Relaxed structures: Pnma NiSi(111) on Pnma SnSe(100)

2 cells of NiSi(111) on 4 of SnSe(100), with [1-10] along [011]; the film is strained by +4.6% and −4.6% in the plane and +0.5% along its normal. The learned potential PET-MAD placed the film on the substrate, for up to three pairs of terminations. DFT then relaxed up to 6 Å on each side of the interface, with the rest of the substrate held and the rest of the film rigid, and the same atoms of each slab alone.

The strained slab of Pnma NiSi(111) alone (40 Ni and 40 Si atoms), relaxed in r2SCAN+rVV10:
80
Lattice="4.1122 4.6081 0 -8.2244 9.2161 0 0 0 25.6" pbc="T T F"
Ni 1.299 1.499 7.035
Ni -0.757 8.411 7.035
Ni -2.298 3.366 7.312
Ni -4.354 10.278 7.313
Si -0.852 5.059 7.723
Si -2.908 11.971 7.723
Si -0.61 2.108 8.042
Si -2.666 9.02 8.042
Si 1.991 3.285 8.057
Ni 1.489 5.467 8.101
Si -4.178 5.59 8.057
Ni -4.68 7.771 8.102
Ni 3.954 4.517 8.403
Ni -2.214 6.821 8.403
Si 0.129 7.217 8.624
Si -6.039 9.521 8.624
Ni -2.56 4.551 9.399
Ni -4.616 11.463 9.399
Ni 0.057 3.809 9.536
Ni -2 10.722 9.536
Si 1.441 5.661 10.319
Si -4.727 7.965 10.319
Ni -0.369 1.53 10.506
Ni -2.426 8.443 10.506
Si 1.74 2.795 10.697
Si -4.428 5.099 10.697
Si -1.885 6.279 10.656
Si -3.941 13.191 10.657
Ni 0.175 7.533 10.888
Ni -5.994 9.836 10.888
Si -1.599 3.372 11.11
Si -3.655 10.284 11.11
Ni -0.215 5.21 11.839
Ni -6.383 7.514 11.839
Ni 2.422 4.499 12.089
Ni -3.746 6.803 12.089
Si -0.33 1.74 12.811
Si -2.386 8.652 12.811
Ni -0.06 9.089 13.019
Ni -6.228 11.393 13.019
Si -2.051 5.746 13.223
Si 0.412 6.936 13.192
Si -5.756 9.24 13.192
Si -4.107 12.658 13.223
Ni -1.578 3.593 13.397
Ni -3.634 10.505 13.397
Si 0.747 4.031 13.604
Si -5.422 6.335 13.604
Ni 2.116 5.873 14.333
Ni -4.053 8.177 14.333
Ni -1.406 7.487 14.592
Ni -7.575 9.791 14.592
Si 2.069 2.391 15.301
Si -4.1 4.695 15.301
Ni -1.805 5.13 15.487
Ni -3.861 12.042 15.487
Si -1.232 2.95 15.668
Si -3.288 9.863 15.668
Si 0.255 6.436 15.787
Si -5.913 8.741 15.787
Ni 0.777 4.256 15.857
Ni -5.391 6.56 15.857
Si 3.124 4.708 16.123
Si -3.044 7.012 16.123
Ni 0.48 1.956 16.91
Ni -1.576 8.868 16.91
Ni -3.111 3.572 17.107
Ni -5.168 10.484 17.107
Si -1.568 5.235 17.825
Si -3.624 12.147 17.825
Si 1.462 3.623 18.049
Ni 0.753 5.789 17.983
Si -4.707 5.927 18.049
Ni -5.415 8.093 17.983
Si -1.411 2.515 18.208
Si -3.467 9.427 18.208
Ni 3.271 4.898 18.355
Ni -2.898 7.202 18.355
Si -0.664 7.445 18.583
Si -6.832 9.749 18.583

The interface (40 Ni, 32 Se, 40 Si and 32 Sn atoms), relaxed in r2SCAN+rVV10:
144
Lattice="4.1122 4.6081 0 -8.2244 9.2161 0 0 0 48" pbc="T T F"
Sn -1.044 4.126 7.08
Sn 3.068 4.126 7.08
Sn -5.156 8.734 7.08
Sn -1.044 8.734 7.08
Se 1.012 2.27 7.386
Se -3.1 6.878 7.386
Se 1.012 6.878 7.386
Se -3.1 11.486 7.386
Se -1.045 4.575 9.783
Se 3.067 4.576 9.783
Se -5.158 9.184 9.783
Se -1.046 9.184 9.783
Sn 1.01 1.81 10.085
Sn -3.103 6.418 10.085
Sn 1.01 6.418 10.085
Sn -3.103 11.026 10.085
Sn -1.028 2.869 12.844
Sn -5.14 7.477 12.844
Sn -1.028 7.477 12.844
Sn -5.14 12.085 12.844
Se -3.084 4.697 13.18
Se 1.028 4.697 13.18
Se -7.196 9.305 13.18
Se -3.084 9.305 13.18
Se -1.028 2.393 15.569
Se -5.14 7.001 15.569
Se -1.028 7.001 15.569
Se -5.14 11.609 15.569
Sn -3.084 5.173 15.905
Sn 1.028 5.173 15.905
Sn -7.196 9.781 15.905
Sn -3.084 9.781 15.905
Sn -1.028 4.043 18.587
Sn 3.084 4.043 18.587
Sn -5.14 8.651 18.587
Sn -1.028 8.651 18.587
Se 1.028 2.216 18.923
Se -3.084 6.824 18.923
Se 1.028 6.824 18.923
Se -3.084 11.432 18.923
Se -1.028 4.52 21.312
Se 3.084 4.52 21.312
Se -5.14 9.128 21.312
Se -1.028 9.128 21.312
Sn 1.028 1.739 21.648
Sn -3.084 6.347 21.648
Sn 1.028 6.347 21.648
Sn -3.084 10.956 21.648
Sn -1.059 7.577 24.183
Sn -0.999 2.879 24.323
Sn -5.163 12.023 24.331
Sn -5.085 7.505 24.376
Se -3.029 4.74 24.574
Se 1.056 4.656 24.608
Se -7.24 9.189 24.812
Se -3.082 9.383 24.781
Se -0.909 7.141 26.862
Se -1.165 2.445 27.105
Se -4.933 7.024 27.093
Sn -2.855 5.377 27.201
Se -5.461 11.686 27.21
Sn 1.074 5.003 27.469
Sn -7.376 9.816 27.513
Sn -2.66 9.579 27.628
Ni -2.164 3.937 29.116
Ni -4.321 10.969 29.147
Si 0.544 6.883 29.847
Si -5.433 9.083 29.805
Ni -7.806 8.851 29.96
Ni -1.742 6.309 30.121
Si -2.059 8.515 30.14
Si -0.053 1.831 30.217
Si 2.405 3.03 30.224
Si -3.845 5.074 30.181
Ni 1.954 5.147 30.365
Ni -4.211 7.284 30.42
Si -0.312 4.499 30.471
Si -2.455 11.505 30.459
Ni -1.769 2.793 31.341
Ni -3.736 9.68 31.27
Ni -6.37 10.432 31.515
Ni -0.267 8.035 31.686
Si -3.673 13.174 32.239
Si -1.632 6.202 32.342
Ni 2.231 3.499 32.543
Ni -3.928 5.789 32.535
Si 1.698 5.66 32.643
Si -4.457 7.968 32.629
Si 0.159 2.207 32.739
Si -1.945 9.149 32.723
Ni -2.419 11.319 32.835
Ni -0.355 4.372 32.864
Si -2.674 3.943 33.133
Si -4.713 10.86 33.081
Ni 0.035 6.697 33.85
Ni -6.132 9.027 33.806
Ni 3.572 5.113 34.071
Ni -2.606 7.428 34.082
Si 2.215 3.267 34.811
Si -3.953 5.571 34.811
Ni -0.111 2.829 35.019
Ni -2.167 9.741 35.019
Si -0.583 4.982 35.192
Si 1.88 6.172 35.223
Si -4.288 8.476 35.223
Si -2.64 11.894 35.192
Ni -2.706 3.718 35.397
Ni -4.762 10.63 35.397
Si -0.918 7.888 35.604
Si -7.086 10.192 35.604
Ni -2.287 6.055 36.312
Ni -4.343 12.967 36.312
Ni 1.241 4.443 36.575
Ni -4.928 6.747 36.575
Si -0.186 2.628 37.299
Si -2.242 9.54 37.299
Ni 1.621 6.771 37.513
Ni -4.547 9.075 37.513
Si -3.022 4.346 37.658
Si -5.078 11.258 37.658
Si -0.432 5.499 37.751
Si -6.6 7.803 37.751
Ni -0.978 7.677 37.893
Ni -7.146 9.981 37.893
Si 2.888 4.912 38.096
Si -3.28 7.216 38.096
Ni 1.474 3.096 38.809
Ni -4.695 5.4 38.809
Ni -1.195 3.801 39.038
Ni -3.251 10.713 39.038
Si 1.551 6.616 39.886
Si -4.617 8.92 39.886
Ni -0.734 6.06 39.989
Ni -6.902 8.364 39.989
Si -2.844 4.851 40.241
Si -4.9 11.764 40.241
Si 1.124 1.32 40.333
Ni 2.959 4.775 40.32
Ni -3.21 7.079 40.32
Si -0.932 8.232 40.333
Si 0.656 4.357 40.617
Si -5.512 6.661 40.617
Ni -0.586 2.525 40.976
Ni -2.642 9.437 40.976

The strained slab of Pnma NiSi(111) alone (40 Ni and 40 Si atoms), relaxed in r2SCAN+rVV10:
80
Lattice="4.1122 4.6081 0 -8.2244 9.2161 0 0 0 25.6" pbc="T T F"
Ni -2.377 4.025 6.998
Ni -4.446 10.943 7.007
Si 0.474 6.816 7.326
Si -5.689 9.111 7.329
Si -0.114 1.742 7.724
Si 2.11 2.981 7.656
Si -4.054 5.269 7.657
Ni -1.84 6.411 7.714
Si -2.166 8.645 7.723
Ni -3.896 13.33 7.713
Ni 1.891 5.146 7.998
Ni -4.278 7.438 7.999
Si -0.405 4.591 8.075
Si -2.468 11.504 8.076
Ni -3.811 9.692 8.947
Ni -1.758 2.785 8.952
Ni -0.293 8.101 9.171
Ni -6.46 10.411 9.161
Si -1.663 6.256 9.914
Si -3.717 13.17 9.911
Ni 2.204 3.508 10.1
Ni -3.965 5.81 10.101
Si 1.664 5.678 10.244
Si -4.505 7.98 10.243
Si 0.088 2.235 10.31
Si -1.97 9.146 10.311
Ni -0.395 4.413 10.455
Ni -2.452 11.324 10.455
Si -2.723 3.957 10.696
Si -4.779 10.868 10.692
Ni -0.008 6.726 11.434
Ni -6.176 9.031 11.432
Ni 3.526 5.136 11.682
Ni -2.643 7.439 11.683
Si 2.174 3.284 12.403
Si -3.995 5.588 12.403
Ni -0.152 2.846 12.611
Ni -2.209 9.758 12.611
Si -0.625 4.999 12.784
Si 1.839 6.189 12.815
Si -4.33 8.493 12.815
Si -2.681 11.911 12.784
Ni -2.747 3.734 12.989
Ni -4.803 10.647 12.989
Si -0.959 7.905 13.196
Si -7.128 10.209 13.196
Ni -2.329 6.072 13.904
Ni -4.385 12.984 13.904
Ni 1.199 4.46 14.167
Ni -4.969 6.764 14.167
Si -0.227 2.645 14.891
Si -2.283 9.557 14.891
Ni 1.58 6.788 15.105
Ni -4.588 9.092 15.105
Si -3.063 4.363 15.251
Si -0.473 5.516 15.343
Si -6.641 7.82 15.343
Si -5.119 11.275 15.251
Ni -1.019 7.694 15.485
Ni -7.187 9.998 15.485
Si 2.847 4.929 15.688
Si -3.322 7.233 15.688
Ni 1.432 3.113 16.401
Ni -4.736 5.417 16.401
Ni -1.236 3.818 16.63
Ni -3.292 10.73 16.63
Si 1.51 6.633 17.478
Si -4.658 8.937 17.478
Ni -0.776 6.077 17.581
Ni -6.944 8.381 17.581
Si -2.885 4.868 17.833
Si -4.942 11.78 17.833
Si 1.082 1.337 17.925
Ni 2.917 4.792 17.912
Ni -3.251 7.096 17.912
Si -0.974 8.249 17.925
Si 0.615 4.374 18.209
Si -5.554 6.678 18.209
Ni -0.628 2.542 18.568
Ni -2.684 9.454 18.568

The interface (40 Ni, 32 Se, 40 Si and 32 Sn atoms), relaxed in r2SCAN+rVV10:
144
Lattice="4.1122 4.6081 0 -8.2244 9.2161 0 0 0 48" pbc="T T F"
Sn -1.044 4.126 6.933
Sn 3.068 4.126 6.933
Sn -5.156 8.734 6.933
Sn -1.044 8.734 6.933
Se 1.012 2.27 7.238
Se -3.1 6.878 7.238
Se 1.012 6.878 7.238
Se -3.1 11.486 7.238
Se -1.045 4.575 9.635
Se 3.067 4.576 9.635
Se -5.158 9.184 9.635
Se -1.046 9.184 9.635
Sn 1.01 1.81 9.937
Sn -3.103 6.418 9.937
Sn 1.01 6.418 9.937
Sn -3.103 11.026 9.937
Sn -1.028 2.869 12.697
Sn -5.14 7.477 12.697
Sn -1.028 7.477 12.697
Sn -5.14 12.085 12.697
Se -3.084 4.697 13.032
Se 1.028 4.697 13.032
Se -7.196 9.305 13.032
Se -3.084 9.305 13.032
Se -1.028 2.393 15.421
Se -5.14 7.001 15.421
Se -1.028 7.001 15.421
Se -5.14 11.609 15.421
Sn -3.084 5.173 15.757
Sn 1.028 5.173 15.757
Sn -7.196 9.781 15.757
Sn -3.084 9.781 15.757
Sn -1.028 4.043 18.44
Sn 3.084 4.043 18.44
Sn -5.14 8.651 18.44
Sn -1.028 8.651 18.44
Se 1.028 2.216 18.775
Se -3.084 6.824 18.775
Se 1.028 6.824 18.775
Se -3.084 11.432 18.775
Se -1.028 4.52 21.164
Se 3.084 4.52 21.164
Se -5.14 9.128 21.164
Se -1.028 9.128 21.164
Sn 1.028 1.739 21.5
Sn -3.084 6.347 21.5
Sn 1.028 6.347 21.5
Sn -3.084 10.956 21.5
Sn -5.151 7.735 23.811
Sn -1.059 7.482 24.132
Sn -1.023 3.032 24.184
Sn -5.125 12.077 24.235
Se -3.181 4.707 24.404
Se -3.055 9.381 24.45
Se -7.209 9.275 24.58
Se 1.147 4.818 24.703
Se -1.022 2.815 26.935
Se -1.135 6.908 26.943
Se -5.156 11.561 26.908
Sn -2.997 4.825 27.314
Sn 1.169 5.595 27.314
Se -4.908 7.507 27.29
Sn -3.183 9.728 27.298
Sn -7.019 9.55 27.581
Si -4.95 6.555 29.494
Si 1.202 4.132 29.564
Ni -1.085 3.923 29.768
Ni -3.053 10.527 29.814
Si -1.517 6.19 29.884
Si 1.158 7.236 29.94
Si -3.641 12.731 29.91
Ni -3.506 4.851 29.958
Si -5 9.409 30.099
Ni -5.752 11.556 30.123
Si 0.098 1.945 30.23
Si -1.565 8.72 30.272
Ni 2.956 4.724 30.953
Ni -3.273 7.131 31.02
Ni 0.339 5.536 31.203
Ni -5.869 7.721 31.263
Si -1.079 3.619 31.985
Si -3.19 10.495 32.053
Ni 0.694 7.824 32.207
Si -3.915 5.378 32.328
Ni -5.533 10.061 32.298
Si 2.246 3.03 32.355
Si -1.363 6.505 32.443
Si -7.572 8.77 32.416
Ni 0.152 1.749 32.579
Ni -1.874 8.676 32.59
Si 1.969 5.924 32.78
Si -4.212 8.23 32.831
Ni 0.566 4.1 33.52
Ni -5.599 6.389 33.529
Ni -2.08 4.799 33.775
Ni -4.138 11.7 33.812
Si 0.685 7.562 34.496
Si -5.488 9.85 34.543
Ni -1.644 7.116 34.73
Ni -7.812 9.42 34.73
Si -0.06 2.357 34.902
Si 2.404 3.547 34.934
Si -3.764 5.851 34.934
Si -2.116 9.269 34.902
Ni 1.93 5.7 35.107
Ni -4.238 8.004 35.107
Si -0.394 5.262 35.315
Si -6.562 7.566 35.315
Ni -1.763 3.427 36.026
Ni -3.819 10.339 36.026
Ni -0.29 8.729 36.289
Ni -6.459 11.033 36.289
Si -1.687 6.908 37.005
Si -7.855 9.212 37.005
Ni 2.162 4.147 37.22
Ni -4.006 6.451 37.22
Si 1.628 6.328 37.392
Si -4.54 8.632 37.392
Si 0.097 2.889 37.455
Si -1.959 9.801 37.455
Ni -0.449 5.057 37.608
Ni -2.505 11.969 37.608
Si -2.748 4.571 37.809
Si -4.804 11.483 37.809
Ni -0.044 7.36 38.558
Ni -6.213 9.664 38.558
Ni -0.626 1.173 38.713
Ni -2.682 8.085 38.713
Si 2.069 3.889 39.508
Si -4.099 6.193 39.508
Ni -0.265 3.433 39.696
Ni -2.321 10.345 39.696
Ni -2.756 4.414 40.044
Si -0.707 5.63 40
Si 1.849 6.83 39.988
Si -6.876 7.934 40
Si -4.319 9.134 39.988
Ni -4.813 11.326 40.044
Si 1.094 1.68 40.353
Si -0.962 8.592 40.353
Ni 3.821 4.566 40.799
Ni -2.347 6.87 40.799
Ni 1.167 5.088 41.108
Ni -5.001 7.392 41.108

The strained slab of Pnma NiSi(111) alone (40 Ni and 40 Si atoms), relaxed in r2SCAN+rVV10:
80
Lattice="4.1122 4.6081 0 -8.2244 9.2161 0 0 0 25.6" pbc="T T F"
Si 1.188 4.078 6.954
Si -4.979 6.384 6.95
Ni -1.056 3.86 7.271
Ni -3.109 10.777 7.27
Si -1.607 6.092 7.356
Si -3.665 13.007 7.357
Si 1.266 7.188 7.528
Si -4.892 9.492 7.532
Ni -3.558 4.734 7.596
Ni -5.613 11.644 7.597
Si 0.279 1.869 7.722
Si -1.779 8.785 7.723
Ni 2.842 4.807 8.476
Ni -3.324 7.113 8.472
Ni 0.289 5.526 8.667
Ni -5.879 7.832 8.666
Si -1.141 3.632 9.484
Si -3.197 10.546 9.484
Ni 0.618 7.795 9.742
Ni -5.551 10.098 9.742
Si 2.173 3.06 9.802
Si -3.994 5.366 9.801
Si -1.433 6.502 9.896
Si -7.601 8.806 9.896
Ni 0.11 1.765 10.078
Ni -1.946 8.678 10.078
Si 1.909 5.94 10.282
Si -4.259 8.243 10.281
Ni 0.506 4.113 11.004
Ni -5.661 6.418 11.003
Ni -2.138 4.814 11.26
Ni -4.194 11.726 11.26
Si 0.625 7.573 11.996
Si -5.543 9.876 11.996
Ni -1.702 7.131 12.207
Ni -7.87 9.435 12.207
Si -0.118 2.372 12.38
Si 2.345 3.562 12.411
Si -3.823 5.866 12.411
Si -2.174 9.285 12.38
Ni 1.871 5.716 12.585
Ni -4.297 8.02 12.585
Si -0.453 5.278 12.792
Si -6.621 7.582 12.792
Ni -1.821 3.443 13.504
Ni -3.877 10.355 13.504
Ni -0.349 8.745 13.767
Ni -6.517 11.049 13.767
Si -1.746 6.924 14.482
Si -7.914 9.228 14.482
Ni 2.104 4.162 14.697
Ni -4.065 6.466 14.697
Si 0.039 2.905 14.932
Si 1.57 6.343 14.869
Si -4.598 8.647 14.869
Si -2.017 9.817 14.932
Ni -0.508 5.073 15.085
Ni -2.564 11.985 15.085
Si -2.806 4.587 15.286
Si -4.863 11.499 15.286
Ni -0.103 7.376 16.036
Ni -6.271 9.68 16.036
Ni -0.685 1.189 16.191
Ni -2.741 8.101 16.191
Si 2.01 3.905 16.985
Si -4.158 6.209 16.985
Ni -0.323 3.448 17.173
Ni -2.38 10.361 17.173
Ni -2.815 4.43 17.521
Si -0.766 5.645 17.477
Si 1.79 6.845 17.465
Si -6.934 7.949 17.477
Si -4.378 9.149 17.465
Ni -4.871 11.342 17.521
Si 1.035 1.696 17.83
Si -1.021 8.608 17.83
Ni 3.763 4.582 18.276
Ni -2.405 6.886 18.276
Ni 1.109 5.104 18.585
Ni -5.06 7.408 18.585
